Relaxed crystal structures

SiO2 (I4/mcm), relaxed in r2SCAN:
{"group": "I4/mcm", "cell": {"a": 5.748, "c": 4.69}, "sites": [["Si", "4b", 0, 0.5, 0.25], ["O", "8h", 0.144, 0.644, 0]]}

SiO2 (I-4m2), relaxed in r2SCAN:
{"group": "I-4m2", "cell": {"a": 7.191, "c": 12.125}, "sites": [["Si", "2a", 0, 0, 0], ["Si", "8i", 0.2059, 0, 0.2122], ["O", "8i", 0.1817, 0, 0.079], ["O", "4e", 0, 0, 0.2664], ["O", "8h", 0.3166, 0.8166, 0.25]]}

SiO2 (I-4), relaxed in r2SCAN:
{"group": "I-4", "cell": {"a": 7.719, "c": 11.248}, "sites": [["Si", "2c", 0, 0.5, 0.25], ["Si", "8g", 0.0338, 0.177, 0.0872], ["O", "8g", 0.0673, 0.3426, 0.1685], ["O", "4e", 0, 0, 0.1648], ["O", "8g", 0.199, 0.1354, 0.0001]]}

SiO2 (F-43m), relaxed in r2SCAN:
{"group": "F-43m", "cell": {"a": 11.293}, "sites": [["Si", "4c", 0.25, 0.25, 0.25], ["Si", "16e", 0.0871, 0.0871, 0.0871], ["O", "16e", 0.1681, 0.1681, 0.1681], ["O", "24f", 0.1643, 0, 0]]}

SiO2 (I4132), relaxed in r2SCAN:
{"group": "I4_132", "cell": {"a": 9.811}, "sites": [["Si", "12c", 0.125, 0, 0.25], ["O", "24h", 0.125, 0.2323, 0.0177]]}

SiO2 (R32), relaxed in r2SCAN:
{"group": "R32", "cell": {"a": 8.773, "c": 15.473}, "sites": [["Si", "18f", 0.1964, 0.0037, 0.0957], ["O", "18f", 0.1703, 0.1739, 0.107], ["O", "9d", 0.2696, 0, 0], ["O", "9e", 0.3434, 0, 0.5]]}

SiO2 (P63/mmc), relaxed in r2SCAN:
{"group": "P6_3/mmc", "cell": {"a": 9.143, "c": 5.22}, "sites": [["Si", "6h", 0.4416, 0.8832, 0.25], ["O", "6h", 0.2377, 0.4754, 0.25], ["O", "6g", 0.5, 0, 0]]}

SiO2 (P-4m2), relaxed in r2SCAN:
{"group": "P-4m2", "cell": {"a": 6.911, "c": 6.421}, "sites": [["Si", "1a", 0, 0, 0], ["Si", "4j", 0.2694, 0, 0.3807], ["O", "4j", 0.1917, 0, 0.1436], ["O", "4i", 0.1913, 0.1913, 0.5], ["O", "2g", 0.5, 0, 0.3792]]}

SiO2 (Immm), relaxed in r2SCAN:
{"group": "Immm", "cell": {"a": 9.12, "b": 5.25, "c": 16.758}, "sites": [["Si", "4i", 0, 0, 0.0694], ["Si", "8m", 0.1626, 0, 0.2231], ["O", "4g", 0, 0.2237, 0], ["O", "8m", 0.1429, 0, 0.1266], ["O", "4i", 0, 0, 0.2624], ["O", "8k", 0.25, 0.25, 0.25]]}

SiO2 (I-4m2), relaxed in PBEsol:
{"group": "I-4m2", "cell": {"a": 7.211, "c": 12.159}, "sites": [["Si", "2a", 0, 0, 0], ["Si", "8i", 0.2057, 0, 0.212], ["O", "8i", 0.1827, 0, 0.0786], ["O", "4e", 0, 0, 0.2671], ["O", "8h", 0.3159, 0.8159, 0.25]]}
